Relaxed surfaces of Mg3TeSe2 (Immm)

Miller indices refer to the conventional cell with roughly a = 4.0 Å, b = 11.9 Å, c = 5.6 Å. A slab's termination, or an adsorbate's site, needn't be the most stable one. Unless it was free, the lattice is the bulk crystal's, which may come from another functional.

A (130) slab (15 Mg, 10 Se and 5 Te atoms), relaxed in r2SCAN+rVV10:
30
Lattice="5.6361 0 0 -2.8181 8.4227 0 0 0 25.7885" pbc="T T F"
Te 0 5.628 6.943
Se 2.818 2.753 7.27
Se 2.818 8.408 7.269
Mg 0 2.658 7.357
Mg 2.818 0.098 7.499
Mg 2.818 5.538 7.462
Mg 2.818 8.315 9.928
Mg 2.818 2.756 10.016
Se 2.818 5.602 10.076
Mg 0 5.73 10.065
Se 0 8.395 10.12
Te 0 2.847 10.152
Mg 2.818 5.471 12.747
Te 0 0 12.894
Mg 2.818 0 12.894
Se 2.818 2.791 12.914
Se 0 5.631 12.874
Mg 0 2.952 13.042
Te 2.818 5.576 15.637
Se 2.818 0.028 15.669
Mg 2.818 2.693 15.724
Se 0 2.82 15.712
Mg 0 5.667 15.772
Mg 0 0.107 15.86
Mg 0 2.885 18.326
Mg 0 8.325 18.29
Mg 2.818 5.764 18.431
Se 0 0.014 18.52
Se 0 5.669 18.518
Te 2.818 2.795 18.845

A (001) slab (15 Mg, 10 Se and 5 Te atoms), relaxed in r2SCAN+rVV10:
30
Lattice="3.9638 0 0 0 11.9317 0 0 0 25.5922" pbc="T T F"
Te 0 0 6.924
Se 0 4.014 7.136
Se 0 7.918 7.136
Mg 1.982 5.966 7.277
Mg 1.982 2.138 7.355
Mg 1.982 9.793 7.355
Mg 0 0 9.845
Mg 0 3.834 9.922
Mg 0 8.097 9.922
Se 1.982 1.973 9.99
Te 1.982 5.966 10.035
Se 1.982 9.959 9.99
Te 0 0 12.796
Mg 1.982 2.144 12.796
Se 0 3.966 12.796
Mg 1.982 5.966 12.796
Se 0 7.966 12.796
Mg 1.982 9.787 12.796
Se 1.982 1.973 15.602
Te 1.982 5.966 15.557
Se 1.982 9.959 15.602
Mg 0 0 15.747
Mg 0 3.834 15.67
Mg 0 8.097 15.67
Mg 1.982 2.138 18.238
Mg 1.982 9.793 18.238
Mg 1.982 5.966 18.316
Se 0 4.014 18.457
Se 0 7.918 18.457
Te 0 0 18.668

A (010) slab (18 Mg, 12 Se and 6 Te atoms), relaxed in r2SCAN+rVV10:
36
Lattice="5.6361 0 0 0 7.9276 0 0 0 32.2175" pbc="T T F"
Te 0 0.001 7.052
Mg 2.818 0 7.595
Se 2.818 1.981 9.193
Se 2.818 5.944 9.187
Mg 0 1.791 9.326
Mg 0 6.136 9.326
Se 0 3.962 10.938
Mg 2.818 3.962 10.929
Mg 2.818 7.927 10.995
Se 0 0 11.254
Mg 0 2.013 13.121
Mg 0 5.92 13.127
Te 2.818 5.92 13.13
Te 2.818 2.003 13.154
Se 0 3.967 15.084
Se 0 7.924 15.105
Mg 2.818 3.973 15.299
Mg 2.818 7.916 15.274
Mg 0 1.972 16.919
Mg 0 5.958 16.944
Se 2.818 1.979 17.133
Se 2.818 5.949 17.113
Te 0 0.026 19.087
Mg 2.818 0.025 19.09
Te 0 3.943 19.064
Mg 2.818 3.933 19.096
Se 2.818 5.945 20.964
Mg 0 5.947 21.223
Mg 0 1.983 21.289
Se 2.818 1.984 21.28
Mg 2.818 4.154 22.891
Mg 2.818 7.737 22.891
Se 0 0.002 23.031
Se 0 3.965 23.025
Mg 0 5.946 24.623
Te 2.818 5.944 25.165

A (011) slab (18 Mg, 12 Se and 6 Te atoms), relaxed in r2SCAN+rVV10:
36
Lattice="6.8892 0 0 -2.2806 7.5925 0 0 0 29.6085" pbc="T T F"
Te 4.246 7.531 6.913
Mg 4.431 1.077 8.313
Mg 3.196 5.376 8.29
Se 2.445 2.847 8.708
Se 0.976 6.458 9.03
Mg 0.997 0.34 9.337
Mg 0.14 4.095 9.861
Se 5.794 1.787 10.495
Se 4.623 5.501 10.535
Mg 3.549 3.146 11.206
Mg 2.401 6.907 11.395
Te 2.251 0.711 12.159
Te 1.177 4.469 12.382
Mg -1.279 5.844 13.129
Mg -0.098 2.022 13.276
Se 4.605 3.459 13.905
Se 3.459 7.244 13.936
Mg 3.395 1.07 14.697
Mg 2.381 4.804 14.911
Se 1.172 2.415 15.703
Se 0.037 6.223 15.672
Mg -1.015 3.852 16.332
Mg 0.166 0.03 16.479
Te 4.599 1.405 17.226
Te 3.525 5.163 17.449
Mg 1.095 6.56 18.213
Mg 2.227 2.728 18.402
Se 1.153 0.373 19.074
Se -0.018 4.087 19.113
Mg 5.636 1.779 19.748
Mg 4.779 5.534 20.271
Se 2.52 7.008 20.578
Se 3.331 3.027 20.901
Mg 2.58 0.498 21.319
Mg 1.345 4.796 21.295
Te -0.751 5.935 22.695
